Monoclinic Li2Mg3CdSc2Te8 from first principles

This crystal was modelled from LiCd2InTe4 (I-42m; itself a constructed crystal) by replacing In by Sc, then replacing 75% of the Cd by Mg in an ordered pattern.

How was it computed?
The geometry is from PBEsol (VASP, 520 eV cutoff) under symmetry constraints. Single-point runs followed with the hybrid HSE06 (VASP). Values from the machine-learned potential PET-OMat-S follow a separate relaxation.

Computing times, on virtual CPUs of a shared Intel Xeon server
Method | k-points | One run
PBEsol (VASP) | 4×4×3 | not given
r2SCAN (GPAW) | 4×4×3 | 25 min on 8 CPUs
HLE17 (VASP) | 4×4×3 | not given
r2SCANh (VASP) | 2×2×2 | not given
HSE06 (VASP) | 2×2×2 | not given
PET-OMat-S | n/a | under 1 s on 1 CPU
One run is the wall time to compute the 16-atom cell from scratch, at fixed geometry with those k-points, plus any analysis of its bands, orbitals and charges, which differs between methods.

Spin-orbit coupling is left out of the properties listed below, though the crystal holds Te.

What does the calculation predict?
Band gap (eV): PBEsol gives 1.89, HSE06 gives 2.85
Formation energy (eV/atom): PBEsol gives −0.826, PET-OMat-S gives −0.899
Volume per atom (Å³): PBEsol gives 33.10, PET-OMat-S gives 34.54
Bulk modulus (GPa): PET-OMat-S gives 25

In PBEsol the gap is nearly direct in this ordered cell; the valence edge is mainly Te p; the conduction edge is mainly Sc d.

What is known of its stability?
At 0 K, PET-OMat-S finds no imaginary vibration in a supercell of 64 atoms.

Where are the atoms?
data_Li2Mg3CdSc2Te8
_symmetry_space_group_name_H-M 'C2'
_symmetry_Int_Tables_number 5
_cell_length_a 9.094
_cell_length_b 12.804
_cell_length_c 9.097
_cell_angle_alpha 90
_cell_angle_beta 90.01
_cell_angle_gamma 90
loop_
_atom_site_label
_atom_site_fract_x
_atom_site_fract_y
_atom_site_fract_z
Li1 0.2484 0.25 0.2485
Mg1 0 0.4996 0
Mg2 0 0.0005 0.5
Cd1 0 0.5001 0.5
Mg3 0 0.9998 0
Sc1 0.2495 0.25 0.7496
Te1 0.2521 0.3717 0.4976
Te2 0.2501 0.3729 0.0003
Te3 0.4982 0.1286 0.2479
Te4 0.0008 0.1267 0.2498